Relaxed point defects in Ag2GaBSe4 (I-4)

Each is one defect in a periodic cell, named by the atoms that it adds and removes. Nearby atoms may have rearranged, and its site needn't be the most stable one. Unless it was free, the lattice is the bulk crystal's, which may come from another functional.

One Se vacancy (Ag12B6Ga6Se23, charge +2), loosely relaxed in r2SCAN:
47
Lattice="-8.8241 2.9414 -5.0769 -2.9414 8.8241 5.0769 2.9414 8.8241 -5.0769" pbc="T T T"
B -2.99 11.743 -7.655
Ag -5.903 8.995 -7.454
Se -7.47 12.806 -6.578
Se -7.516 7.053 -6.44
Se -4.031 10.514 -6.31
Ga -6.191 11.052 -5.596
Ag -8.766 14.552 -5.163
Ag -2.77 8.394 -5.102
Ga 0.003 11.715 -5.097
Ga -5.908 17.667 -5.065
Ag -8.762 20.488 -5.072
Ga -6.015 5.84 -4.995
Ag -8.774 8.867 -5.016
Se -1.156 10.007 -3.799
Se -4.82 7.543 -3.724
Se 1.114 7.475 -3.738
Se -7.131 16.044 -3.67
Se -7.143 4.234 -3.576
Se -7.061 10.224 -3.551
B -0.034 8.773 -2.6
Ag -8.901 6.062 -2.549
B -5.906 8.834 -2.531
Ag -8.914 11.958 -2.467
Ag -3.062 5.964 -2.44
Ag -2.557 11.525 -2.214
B -6.204 15.17 -2.156
Se -4.387 15.741 -1.71
Se -4.588 3.989 -1.408
Se -1.307 7.67 -1.369
Se -10.418 9.949 -1.447
Se -4.555 9.987 -1.412
Se -1.224 1.798 -1.325
Se -7.177 7.681 -1.324
Se -1.261 13.563 -1.342
Se -7.146 13.668 -1.265
Ag -5.42 6.083 -0.335
Ga -2.944 8.831 0.021
Ag -5.761 11.766 -0.003
Ga -2.965 14.612 0.022
Se -1.873 4.605 1.331
Se -7.734 10.566 1.256
Se -1.827 10.54 1.361
Se -4.112 7.27 1.492
Se -4.145 13.112 1.486
Ag -5.889 9.147 2.437
B -2.962 5.893 2.522
B -2.953 11.803 2.56

One Se vacancy (Ag12B6Ga6Se23, charge -2), loosely relaxed in r2SCAN:
47
Lattice="-8.8241 2.9414 -5.0769 -2.9414 8.8241 5.0769 2.9414 8.8241 -5.0769" pbc="T T T"
Ag -6.026 8.674 -7.846
Ag -5.715 14.509 -7.15
Se -4.138 10.348 -6.804
Se -7.542 7.013 -6.427
Se -7.494 12.734 -6.315
Ga -5.824 5.847 -5.1
Ga -5.33 11.71 -5.143
Ag -8.836 8.875 -4.998
Ag -2.985 9.109 -4.833
Ag -4.895 13.887 -4.073
Se -6.848 10.065 -3.776
Se -6.928 16.098 -3.773
Se -6.93 4.195 -3.67
Se -4.703 7.474 -3.68
Se 1.171 7.604 -3.73
Se -1.105 10.264 -3.517
Ag -8.603 11.772 -2.723
B -5.745 2.831 -2.601
Ag -3.479 12.143 -2.644
B -5.875 8.759 -2.544
B 0.006 8.861 -2.515
Ag -3.053 5.741 -2.424
B -5.715 14.993 -2.425
Se -1.325 1.796 -1.454
Se -10.442 10.031 -1.501
Se -4.491 9.951 -1.466
Se -1.36 13.6 -1.482
Se -7.066 13.734 -1.487
Se -1.317 7.643 -1.44
Se -4.711 4.049 -1.234
Se -7.045 7.635 -1.245
Se -4.591 16.142 -1.175
Ag -5.707 11.899 -0.22
Ga -8.753 8.916 -0.115
Ag 0.045 11.834 -0.118
Ga -2.937 2.959 0.001
Ga -2.909 8.798 -0.005
Ag -11.695 11.838 -0.032
Ga -2.92 14.815 -0.046
Se -4.101 7.03 1.165
Se -7.486 10.528 1.229
Se -1.762 10.486 1.363
Se -4.033 13.13 1.381
Se -1.715 4.51 1.464
B -2.931 5.889 2.431
Ag -5.799 8.694 2.4
B -2.928 11.77 2.518

One Se vacancy (Ag12B6Ga6Se23, charge +1, atomic moments summing to 0.7 μB), relaxed in r2SCAN:
47
Lattice="-8.8241 2.9414 -5.0769 -2.9414 8.8241 5.0769 2.9414 8.8241 -5.0769" pbc="T T T"
Ag -5.897 8.913 -7.559
B -2.942 11.724 -7.646
Ag -6.011 14.807 -7.57
Se -7.503 12.788 -6.545
Se -7.567 7.053 -6.402
Se -4.02 10.591 -6.341
Ga -6.434 10.722 -5.736
Ag -2.83 8.465 -5.263
Ga 0.013 11.73 -5.085
Ga -5.884 17.641 -5.063
Ga -6.028 5.884 -4.964
Ag -8.674 9.009 -4.94
Se 1.106 7.52 -3.799
Se -1.185 10.012 -3.838
Se -4.838 7.612 -3.73
Se -7.127 16.015 -3.699
Se -7.099 4.25 -3.555
Se -7.005 10.333 -3.366
B -0.034 8.822 -2.622
B -0.005 14.69 -2.551
Ag -3.062 6.045 -2.487
B -5.942 8.84 -2.465
Ag -8.926 11.946 -2.367
Ag -2.576 11.475 -2.207
B -6.216 15.207 -2.142
Se -4.373 15.721 -1.734
Se -4.489 4.013 -1.475
Se -1.297 7.675 -1.391
Se -10.44 9.912 -1.404
Se -1.302 13.556 -1.378
Se -1.249 1.773 -1.336
Se -7.168 7.616 -1.294
Se -4.537 9.942 -1.33
Se -7.157 13.724 -1.228
Ag -5.381 6.039 -0.326
Ag -0.01 11.621 -0.147
Ag -11.654 11.715 0.009
Ag -5.745 11.812 -0.038
Ga -2.963 14.632 0.03
Ga -2.895 8.817 0.054
Se -7.712 10.576 1.207
Se -1.823 4.621 1.32
Se -1.794 10.528 1.411
Se -4.081 7.254 1.497
Se -4.125 13.112 1.485
Ag -5.914 9.122 2.419
B -2.957 11.786 2.584

One Se vacancy (Ag12B6Ga6Se23, charge -1, atomic moments summing to 0.7 μB), relaxed in r2SCAN:
47
Lattice="-8.8241 2.9414 -5.0769 -2.9414 8.8241 5.0769 2.9414 8.8241 -5.0769" pbc="T T T"
Ag -6.012 8.761 -7.755
Ag -5.758 14.629 -7.222
Se -4.196 10.436 -6.667
Se -7.504 7.001 -6.442
Se -7.414 12.761 -6.307
Ag -8.731 3.04 -5.093
Ga -5.821 5.859 -5.076
Ag -8.83 8.838 -5.049
Ag -2.921 9.049 -4.867
Ga -5.424 11.699 -4.946
Ag -4.736 13.972 -4.041
Se 1.179 7.582 -3.769
Se -6.999 16.114 -3.78
Se -4.684 7.483 -3.655
Se -6.9 10.047 -3.736
Se -6.941 4.237 -3.637
Se -1.021 10.226 -3.567
Ag -3.285 11.861 -3.094
Ag -8.696 11.751 -2.704
B -5.79 2.878 -2.528
B -5.854 8.782 -2.504
B 0.076 8.825 -2.49
Ag -3.042 5.75 -2.394
B -5.891 15.017 -2.441
Se -1.41 13.561 -1.565
Se -1.302 1.796 -1.465
Se -10.477 10.017 -1.477
Se -4.509 10.008 -1.461
Se -7.099 13.668 -1.491
Se -1.285 7.665 -1.427
Se -4.585 16.063 -1.293
Se -4.713 4.073 -1.182
Se -7.039 7.651 -1.203
Ag 0.028 11.82 -0.182
Ga -8.768 8.938 -0.104
Ag -5.783 11.864 -0.092
Ga -2.924 14.755 -0.059
Ga -2.886 2.978 -0.022
Ga -2.917 8.826 -0.029
Se -4.086 7.041 1.144
Se -7.559 10.521 1.319
Se -1.757 10.496 1.333
Se -4.04 13.129 1.4
Se -1.706 4.527 1.457
B -2.949 5.883 2.429
Ag -5.761 8.717 2.374
B -2.912 11.764 2.504

One Ag vacancy (Ag11B6Ga6Se24, charge -1), relaxed in r2SCAN:
47
Lattice="-8.8241 2.9414 -5.0769 -2.9414 8.8241 5.0769 2.9414 8.8241 -5.0769" pbc="T T T"
Ag -5.884 8.821 -7.628
Se -7.447 12.954 -6.614
Se -4.233 10.616 -6.488
Se -7.513 7.027 -6.441
Ga -5.908 11.806 -5.163
Ag -2.922 8.836 -5.089
Ag -8.757 14.64 -5.13
Ag -8.76 3.018 -4.981
Ga -5.898 5.849 -5.043
Se -4.73 7.535 -3.71
Se 1.127 7.514 -3.706
Se -6.99 10.139 -3.749
Se -1.121 10.106 -3.699
Se -4.744 13.407 -3.724
Se -7.003 16.013 -3.725
Se -7.026 4.313 -3.55
B -5.871 2.939 -2.569
B -5.896 8.82 -2.552
Ag -8.831 11.715 -2.556
Ag -2.922 11.772 -2.557
B -5.894 14.694 -2.574
Ag -2.983 5.877 -2.487
B 0.017 8.818 -2.519
Se -7.268 7.649 -1.571
Se -1.292 1.803 -1.365
Se -1.285 7.668 -1.369
Se -10.502 9.99 -1.354
Se -4.579 9.972 -1.403
Se -7.209 13.563 -1.414
Se -1.31 13.566 -1.374
Se -4.592 15.833 -1.398
Se -4.577 4.061 -1.331
Ag -5.948 5.974 -0.077
Ga -8.785 8.808 -0.084
Ga -2.94 8.829 -0.016
Ag -5.873 11.793 -0.009
Ga -2.954 14.698 -0.005
Ga -2.89 2.988 0.061
Ag -0.057 5.824 0.084
Se -4.084 7.172 1.364
Se -7.67 10.454 1.363
Se -1.797 10.475 1.378
Se -4.08 13.068 1.414
Se -1.747 4.514 1.561
B -2.943 5.868 2.518
Ag -5.873 8.827 2.538
B -2.934 11.761 2.554

One Ga vacancy (Ag12B6Ga5Se24, charge -3), loosely relaxed in r2SCAN:
47
Lattice="-8.8241 2.9414 -5.0769 -2.9414 8.8241 5.0769 2.9414 8.8241 -5.0769" pbc="T T T"
Ag -5.886 11.738 -10.072
Ag -5.689 9.033 -7.345
Ag -6.042 14.542 -7.337
Se -7.552 7.092 -6.466
Se -4.242 10.954 -6.368
Se -7.542 12.672 -6.345
Ag -3.192 8.923 -5.251
Ag -8.662 14.669 -5.209
Ga -5.918 5.883 -5.118
Ga -0.019 11.769 -5.068
Ag -8.799 8.989 -4.901
Ag -2.973 14.483 -4.875
Se -6.758 10.067 -3.811
Se -5.023 13.406 -3.807
Se -6.995 4.26 -3.693
Se -4.731 7.43 -3.675
Se -1.222 10.13 -3.749
Se 1.103 7.519 -3.635
Se -7.064 16.1 -3.635
Ag -8.605 11.55 -2.756
Ag -3.111 11.943 -2.787
B -5.852 2.895 -2.561
Ag -2.867 5.858 -2.568
B -5.958 8.725 -2.568
B -5.849 14.74 -2.572
B -0.058 8.918 -2.52
B 0.006 14.689 -2.537
Ag -2.963 17.628 -2.52
Se -7.243 13.607 -1.45
Se -1.289 1.799 -1.377
Se -4.497 4.116 -1.44
Se -1.367 7.683 -1.407
Se -4.578 9.915 -1.423
Se -10.449 9.989 -1.407
Se -1.304 13.551 -1.396
Se -7.183 7.573 -1.333
Se -4.618 15.886 -1.314
Ag -5.886 11.796 -0.143
Ga -8.816 8.796 -0.026
Ga -2.954 8.859 0
Ga -2.919 14.746 -0.009
Se -7.638 10.465 1.316
Se -4.053 13.023 1.32
Se -1.772 4.566 1.412
Se -4.08 7.157 1.38
Se -1.751 10.456 1.413
B -2.909 11.761 2.527

One Ga vacancy (Ag12B6Ga5Se24, charge -2, atomic moments summing to 0.7 μB), loosely relaxed in r2SCAN:
47
Lattice="-8.8241 2.9414 -5.0769 -2.9414 8.8241 5.0769 2.9414 8.8241 -5.0769" pbc="T T T"
Ag -5.876 11.734 -10.105
Ag -5.752 9.012 -7.287
Ag -6.053 14.576 -7.337
Se -7.542 7.08 -6.451
Se -4.225 10.917 -6.378
Se -7.538 12.689 -6.336
Ag -3.162 8.927 -5.22
Ag -8.663 14.701 -5.222
Ga -5.901 5.87 -5.103
Ag -8.807 8.975 -4.93
Ag -2.993 14.491 -4.865
Se -6.799 10.069 -3.79
Se -5.026 13.413 -3.784
Se -7.015 4.261 -3.69
Se -4.731 7.442 -3.663
Se -1.196 10.122 -3.748
Se 1.136 7.522 -3.625
Se -7.06 16.094 -3.617
Ag -8.655 11.594 -2.761
Ag -3.098 11.909 -2.831
B -5.857 2.885 -2.597
B -5.959 8.739 -2.561
Ag -2.891 5.851 -2.549
B -0.04 8.907 -2.512
B -5.847 14.743 -2.534
Ag -2.963 17.621 -2.536
Se -1.28 1.792 -1.396
Se -4.536 4.087 -1.436
Se -1.361 7.685 -1.412
Se -4.573 9.937 -1.44
Se -10.45 9.978 -1.422
Se -1.316 13.547 -1.421
Se -7.228 13.585 -1.435
Se -7.17 7.574 -1.324
Se -4.61 15.89 -1.298
Ag -5.859 11.792 -0.117
Ga -2.943 2.937 -0.013
Ga -8.818 8.793 -0.028
Ga -2.95 8.873 -0.012
Ga -2.906 14.742 0.001
Se -7.637 10.46 1.303
Se -4.052 13.041 1.346
Se -1.78 4.566 1.396
Se -4.076 7.167 1.358
Se -1.747 10.479 1.39
B -2.941 5.867 2.519
B -2.905 11.765 2.526

One B vacancy (Ag12B5Ga6Se24, charge -3), loosely relaxed in r2SCAN:
47
Lattice="-8.8241 2.9414 -5.0769 -2.9414 8.8241 5.0769 2.9414 8.8241 -5.0769" pbc="T T T"
Ag -5.884 11.782 -10.124
Ag -5.854 8.514 -7.812
B -2.95 11.685 -7.607
Ag -6.028 14.762 -7.284
Se -4.188 10.436 -6.53
Se -7.587 7.004 -6.408
Se -7.534 12.829 -6.251
Ga -5.669 11.653 -5.068
Ga -5.993 5.716 -5.025
Ag -2.838 8.69 -5.024
Ag -3.1 14.578 -5.033
Ag -8.786 14.91 -5.021
Se -6.853 16.061 -3.797
Se -4.819 7.484 -3.71
Se -6.998 10.079 -3.719
Se -1.032 10.107 -3.665
Se -4.776 13.225 -3.641
Se -7.145 4.23 -3.487
Se 1.274 7.507 -3.517
Ag -2.892 11.724 -2.763
Ag -2.946 5.86 -2.701
B -5.905 8.787 -2.535
B 0.076 8.821 -2.453
Ag -8.657 11.829 -2.424
Ag -3 17.675 -2.394
Se -10.489 10.109 -1.541
Se -1.304 1.808 -1.424
Se -4.572 4.065 -1.403
Se -1.349 7.691 -1.423
Se -4.604 9.981 -1.392
Se -1.311 13.638 -1.437
Se -7.322 13.72 -1.353
Se -4.463 15.832 -1.38
Se -7.205 7.743 -1.318
Ag -5.949 11.934 -0.11
Ga -2.924 2.958 -0.019
Ag -0.03 5.936 -0.013
Ga -8.975 8.927 -0.046
Ga -2.969 8.869 -0.019
Ga -2.866 14.911 -0.012
Se -4.124 7.175 1.28
Se -7.682 10.516 1.313
Se -4.012 13.104 1.3
Se -1.79 4.595 1.394
Se -1.794 10.498 1.353
B -2.979 5.933 2.475
B -2.946 11.793 2.492

One B vacancy (Ag12B5Ga6Se24, charge -2, atomic moments summing to 0.7 μB), loosely relaxed in r2SCAN:
47
Lattice="-8.8241 2.9414 -5.0769 -2.9414 8.8241 5.0769 2.9414 8.8241 -5.0769" pbc="T T T"
Ag -5.813 8.601 -7.755
B -2.958 11.687 -7.615
Ag -5.993 14.769 -7.338
Se -4.192 10.468 -6.485
Se -7.564 6.998 -6.43
Se -7.55 12.87 -6.279
Ag -8.822 2.969 -5.067
Ga -5.741 11.693 -5.065
Ag -3.076 14.558 -5.055
Ga -6.009 17.712 -5.126
Ga -5.973 5.729 -5.027
Ag -2.812 8.699 -5.038
Ag -8.792 14.936 -5.008
Se -6.863 16.039 -3.751
Se -4.809 7.511 -3.729
Se -7.024 10.105 -3.698
Se -1.038 10.113 -3.668
Se -4.775 13.277 -3.635
Se -7.139 4.225 -3.505
Se 1.277 7.523 -3.525
Ag -2.962 5.853 -2.716
Ag -2.894 11.755 -2.723
B -5.897 8.812 -2.55
B 0.065 8.823 -2.462
Ag -8.744 11.82 -2.391
Ag -3 17.634 -2.398
Se -10.506 10.056 -1.508
Se -1.306 1.797 -1.439
Se -4.57 4.053 -1.414
Se -1.346 7.685 -1.43
Se -4.594 10.012 -1.412
Se -1.323 13.623 -1.444
Se -7.321 13.682 -1.363
Se -4.462 15.798 -1.358
Se -7.173 7.735 -1.323
Ag -5.971 11.911 -0.085
Ga -2.911 2.953 -0.03
Ag -0.005 5.927 -0.029
Ga -2.958 8.869 -0.03
Ga -2.871 14.882 0.027
Se -4.127 7.179 1.284
Se -7.693 10.484 1.332
Se -4.02 13.081 1.305
Se -1.787 4.597 1.374
Se -1.78 10.489 1.351
B -2.979 5.918 2.462
B -2.942 11.778 2.494

One interstitial Se atom (Ag12B6Ga6Se25, charge -2), loosely relaxed in r2SCAN:
49
Lattice="-8.8241 2.9414 -5.0769 -2.9414 8.8241 5.0769 2.9414 8.8241 -5.0769" pbc="T T T"
Ag -5.255 8.915 -7.352
Se -7.132 7.474 -6.547
Se -7.521 13.025 -6.55
Se -4.201 10.946 -6.349
Ag -3.218 14.681 -5.182
Ag -3.103 8.92 -5.102
Ga -6.041 11.852 -5.08
Ga -5.884 6.194 -5.041
Se -7.005 4.322 -3.841
Se -1.103 10.143 -3.817
Se -6.956 15.998 -3.814
Se 1.172 7.543 -3.662
Se -7.079 10.147 -3.738
Se -4.826 13.383 -3.626
Se -4.641 7.559 -3.468
Ag -2.748 16.147 -2.741
B -5.882 3.147 -2.609
B -0.003 8.866 -2.598
B -5.826 8.976 -2.567
Ag -2.794 11.803 -2.647
B -5.956 14.696 -2.52
Ag -8.432 5.899 -2.363
Ag -8.859 11.68 -2.431
Ag -2.542 5.829 -2.309
Se -4.545 10.183 -1.523
Se -4.497 4.201 -1.413
Se -1.332 13.601 -1.395
Se -7.335 13.674 -1.412
Se -1.299 7.892 -1.34
Se -7.146 7.956 -1.286
Se -10.676 10.103 -1.293
Se -4.734 15.809 -1.257
Se -0.607 2.542 -0.753
Ag -1.184 17.6 -0.772
Ag -0.144 5.841 -0.126
Ag -6.174 11.742 -0.139
Ga -2.818 3.026 0.02
Ga -8.927 9.037 0.011
Ag -0.041 11.804 -0.009
Ga -2.957 14.678 0.12
Ga -3.139 9.008 0.169
Se -3.696 6.667 0.84
Se -4.192 12.941 1.251
Se -7.815 10.516 1.52
Se -1.722 10.528 1.451
Se -1.611 4.46 1.681
Se -4.794 9.758 1.918
B -3.471 11.247 2.298
B -2.832 5.829 2.544

One interstitial Se atom (Ag12B6Ga6Se25, charge -1, atomic moments summing to 0.7 μB), relaxed in r2SCAN:
49
Lattice="-8.8241 2.9414 -5.0769 -2.9414 8.8241 5.0769 2.9414 8.8241 -5.0769" pbc="T T T"
Ag -5.353 8.935 -7.404
Se -7.164 7.398 -6.469
Se -7.49 13.019 -6.514
Se -4.203 10.915 -6.313
Ag -3.248 14.602 -5.254
Ga -6.057 17.827 -5.059
Ga -5.855 6.141 -4.973
Ag -3.124 8.922 -5.046
Ga -6.018 11.854 -5.02
Se -6.998 4.277 -3.83
Se -1.03 10.113 -3.845
Se -7.016 15.983 -3.769
Se 1.245 7.557 -3.669
Se -7.076 10.129 -3.708
Se -4.803 13.39 -3.573
Se -4.633 7.542 -3.42
Ag -2.868 16.209 -2.905
B -5.888 3.094 -2.586
B 0.056 8.865 -2.583
Ag -2.765 11.726 -2.648
B -5.84 8.949 -2.526
B -5.955 14.702 -2.482
Ag -8.431 5.867 -2.362
Ag -8.85 11.698 -2.439
Ag -2.557 5.861 -2.322
Se -4.557 10.161 -1.472
Se -1.348 13.625 -1.452
Se -4.483 4.177 -1.431
Se -7.324 13.666 -1.375
Se -7.179 7.939 -1.258
Se -1.258 7.89 -1.346
Se -10.685 10.114 -1.325
Se -4.717 15.851 -1.255
Se -0.536 2.557 -0.825
Ag -1.194 17.606 -0.815
Ag -0.136 5.844 -0.106
Ag -6.202 11.716 -0.097
Ag -0.052 11.837 -0.071
Ga -2.808 3.064 0.022
Ga -2.919 14.722 0.084
Ga -3.092 9.002 0.162
Se -3.726 6.709 0.835
Se -4.184 13.008 1.21
Se -1.718 10.556 1.414
Se -7.846 10.456 1.515
Se -1.602 4.471 1.656
Se -4.811 9.876 1.991
B -3.444 11.348 2.223
B -2.837 5.843 2.508

One interstitial Ag atom (Ag13B6Ga6Se24, charge +1), loosely relaxed in r2SCAN:
49
Lattice="-8.8241 2.9414 -5.0769 -2.9414 8.8241 5.0769 2.9414 8.8241 -5.0769" pbc="T T T"
Ag -5.96 8.642 -7.659
B -2.982 11.642 -7.581
Ag -5.857 14.643 -7.64
Se -7.566 6.944 -6.455
Se -4.363 10.493 -6.545
Se -7.474 12.897 -6.482
Ag -8.749 8.882 -5.15
Ga -5.927 5.802 -5.092
Ga -5.851 11.762 -5.115
Ga -5.931 17.664 -5.085
Ag -2.93 8.958 -5.031
Ag -3.255 15.036 -4.783
Se 1.302 7.493 -3.777
Se -0.939 10.07 -3.792
Se -7.005 4.174 -3.662
Se -4.841 7.567 -3.743
Se -7.037 10.183 -3.706
Se -7.006 15.955 -3.712
Ag -2.273 6.503 -3.636
Se -4.737 13.338 -3.609
Ag -2.85 11.558 -2.701
Ag -2.914 17.423 -2.707
B 0.147 8.781 -2.621
B -5.932 8.895 -2.562
Ag -8.858 11.736 -2.507
B -5.913 14.651 -2.528
Se -1.325 1.741 -1.621
Ag -4.089 6.229 -1.587
Se -1.278 13.52 -1.634
Se -7.262 7.742 -1.46
Se -1.213 7.693 -1.503
Se -10.494 9.937 -1.429
Se -4.605 10.015 -1.411
Se -7.203 13.532 -1.367
Se -4.592 15.816 -1.349
Se -4.819 3.863 -1.084
Ga -2.811 2.919 -0.133
Ga -2.851 8.915 -0.144
Ag 0.019 11.851 -0.12
Ga -2.76 14.683 -0.132
Ag -5.95 11.75 0.074
Se -3.918 7.138 1.173
Se -3.936 12.992 1.197
Se -1.667 4.542 1.276
Se -1.68 10.452 1.305
Se -7.683 10.393 1.434
B -2.841 5.806 2.4
B -2.884 11.703 2.428
Ag -2.904 8.942 4.953

One interstitial Ga atom (Ag12B6Ga7Se24, charge +3), loosely relaxed in r2SCAN:
49
Lattice="-8.8241 2.9414 -5.0769 -2.9414 8.8241 5.0769 2.9414 8.8241 -5.0769" pbc="T T T"
Ag -5.9 8.909 -7.646
Ag -5.865 14.672 -7.527
Se -4.259 10.697 -6.479
Se -7.507 7.132 -6.428
Se -7.518 12.969 -6.42
Ga -5.898 11.799 -5.051
Ga -0.047 11.804 -5.078
Ag -3.05 14.535 -5.069
Ga -5.935 17.564 -5.14
Ga -5.881 6.018 -5.018
Ag -8.805 8.913 -5.01
Ag -3.026 9.014 -4.989
Se 1.236 7.659 -3.752
Se -7.03 4.316 -3.683
Se -1.129 10.176 -3.671
Se -4.7 7.604 -3.58
Se -6.989 10.152 -3.61
Se -4.769 13.379 -3.554
Se -7.036 16.042 -3.649
Ag -2.915 16.336 -2.865
B 0.073 8.895 -2.575
B -5.928 3.049 -2.497
Ag -2.869 5.952 -2.533
B -5.915 8.828 -2.462
Ag -8.825 11.724 -2.491
B -5.94 14.721 -2.486
Ag -2.979 11.675 -2.433
Se -1.274 1.873 -1.535
Se -1.342 13.625 -1.507
Se -4.534 4.146 -1.446
Se -1.198 7.736 -1.447
Se -10.472 9.95 -1.409
Se -7.29 13.631 -1.386
Se -7.175 7.641 -1.341
Se -4.743 15.897 -1.239
Se -4.664 9.983 -1.106
Ga -2.684 8.974 -0.057
Ag -11.694 11.869 -0.106
Ag 0.012 11.929 -0.065
Ga -2.848 14.845 -0.029
Ag -5.918 12.169 0.186
Se -3.771 7.019 1.049
Se -7.821 10.615 1.234
Se -1.701 4.517 1.389
Se -1.651 10.562 1.421
Se -3.946 13.196 1.392
Ga -5.497 9.919 1.546
B -2.848 5.824 2.486
B -2.828 11.865 2.504

One interstitial Ga atom (Ag12B6Ga7Se24, charge +1), loosely relaxed in r2SCAN:
49
Lattice="-8.8241 2.9414 -5.0769 -2.9414 8.8241 5.0769 2.9414 8.8241 -5.0769" pbc="T T T"
Ag -5.882 10.214 -7.946
Ag -5.954 14.703 -7.653
Se -7.571 12.897 -6.516
Se -7.648 6.814 -6.311
Se -4.079 10.628 -6.312
Ga -5.813 5.781 -5.066
Ag -2.798 8.641 -5.077
Ga -5.938 11.729 -5.101
Ga -0.02 11.73 -5.101
Ga -5.872 17.591 -5.09
Se 0.828 7.829 -4.04
Se -4.777 7.528 -3.767
Se -4.763 13.373 -3.778
Se -7.054 10.102 -3.686
Se -1.313 10.259 -3.654
Se -6.949 15.905 -3.652
Se -6.985 4.22 -3.618
Ga -9.483 16.623 -3.355
Ag -2.947 5.96 -2.624
B -5.929 8.765 -2.566
B -0.161 8.926 -2.598
Ag -3.19 11.729 -2.557
B -0.041 14.599 -2.602
Ag -3.125 17.514 -2.55
B -5.821 2.927 -2.51
Ag -8.922 11.641 -2.478
B -5.87 14.56 -2.535
Se -4.492 4.102 -1.453
Se -1.338 13.408 -1.529
Se -1.427 1.647 -1.44
Se -7.216 7.611 -1.426
Se -1.324 7.686 -1.435
Se -10.523 9.827 -1.355
Se -4.634 9.873 -1.369
Se -7.208 13.425 -1.423
Se -4.568 15.64 -1.361
Ag 0.036 5.936 -0.077
Ag -11.569 11.858 -0.135
Ag -5.835 5.849 -0.045
Ga -2.98 8.745 -0.018
Ag -5.842 11.721 0.014
Ag -0.024 11.691 0.026
Ga -2.874 14.524 0.011
Se -1.788 4.576 1.287
Se -4.1 7.138 1.406
Se -7.698 10.433 1.363
Se -1.839 10.372 1.406
Se -4.086 12.992 1.452
B -3.032 11.606 2.574

One interstitial Ga atom (Ag12B6Ga7Se24, charge +2, atomic moments summing to 0.7 μB), loosely relaxed in r2SCAN:
49
Lattice="-8.8241 2.9414 -5.0769 -2.9414 8.8241 5.0769 2.9414 8.8241 -5.0769" pbc="T T T"
Ag -5.845 8.919 -7.65
Ag -5.823 14.707 -7.462
Se -7.476 7.153 -6.468
Se -4.272 10.732 -6.468
Se -7.529 12.973 -6.421
Ga -5.895 5.986 -5.055
Ag -3.105 14.586 -5.11
Ga -5.91 17.633 -5.076
Ag -3.02 9.025 -5.02
Ga -5.916 11.813 -5.048
Se -7.062 4.35 -3.676
Se 1.21 7.621 -3.725
Se -7.018 10.15 -3.664
Se -1.092 10.166 -3.726
Se -7.026 16.029 -3.654
Se -4.723 7.587 -3.648
Se -4.78 13.392 -3.572
Ag -2.91 16.272 -2.835
B 0.06 8.89 -2.566
Ag -2.886 11.742 -2.55
B -5.946 3.076 -2.509
Ag -2.894 5.962 -2.543
B -5.881 8.869 -2.522
Ag -8.843 11.735 -2.517
B -5.949 14.703 -2.477
Se -1.307 13.618 -1.468
Se -1.244 1.935 -1.396
Se -4.558 4.176 -1.423
Se -1.236 7.754 -1.438
Se -10.464 9.973 -1.378
Se -7.271 13.578 -1.372
Se -7.147 7.74 -1.323
Se -4.578 10.043 -1.342
Se -4.748 15.867 -1.22
Ga -2.795 8.969 -0.063
Ag -11.719 11.844 -0.06
Ga -2.966 3.037 0.015
Ag -0.021 5.955 0.013
Ag -0.011 11.877 -0.012
Ga -2.872 14.801 -0.004
Ag -5.85 11.948 0.066
Se -3.747 6.955 1.036
Se -7.822 10.629 1.32
Se -1.666 4.506 1.442
Se -1.736 10.54 1.431
Se -4.001 13.164 1.396
Ga -5.449 9.861 1.684
B -2.814 5.829 2.51
B -2.86 11.883 2.541

One interstitial B atom (Ag12B7Ga6Se24, charge +3), loosely relaxed in r2SCAN:
49
Lattice="-8.8241 2.9414 -5.0769 -2.9414 8.8241 5.0769 2.9414 8.8241 -5.0769" pbc="T T T"
Ag -5.951 8.875 -7.617
Ag -5.899 14.578 -7.635
Se -7.604 7.011 -6.469
Se -4.276 10.717 -6.474
Se -7.551 12.97 -6.408
Ga -5.924 17.311 -5.32
Ga -5.868 5.936 -5.15
Ag -8.761 8.895 -5.11
Ag -2.969 8.962 -5.088
Ga -5.906 11.829 -5.067
Ag -8.848 14.763 -5.007
Ag -8.613 20.165 -4.857
Ga 0.02 11.733 -4.825
Ag -3.09 15.001 -4.761
Se -7.052 4.28 -3.796
Se -4.739 7.583 -3.755
Se 1.104 7.583 -3.681
Se -7.011 10.164 -3.694
Se -4.718 13.411 -3.653
Se -1.21 10.145 -3.594
Se -7.029 16.04 -3.629
B -3.29 2.574 -2.611
B -6.017 3.014 -2.595
Ag -2.889 6.164 -2.588
B -5.874 8.859 -2.585
Ag -8.775 11.861 -2.595
B -0.002 8.882 -2.499
B -5.867 14.702 -2.539
Ag -2.669 16.982 -2.487
Ag -3.014 11.768 -2.395
Se -1.64 1.848 -1.668
Se -4.343 3.976 -1.607
Se -7.122 7.564 -1.525
Se -10.325 9.928 -1.496
Se -7.161 13.567 -1.383
Se -1.255 13.583 -1.428
Se -1.259 7.764 -1.337
Se -4.7 10.008 -1.301
Se -4.658 15.895 -1.322
Ga -2.925 8.944 -0.073
Ga -2.879 14.8 -0.104
Ag -5.934 11.892 0.268
Se -3.84 7.042 1.174
Se -1.65 4.544 1.379
Se -1.833 10.492 1.409
Se -4.05 13.205 1.355
Se -7.721 10.431 1.511
B -2.966 11.824 2.438
B -2.841 5.807 2.499
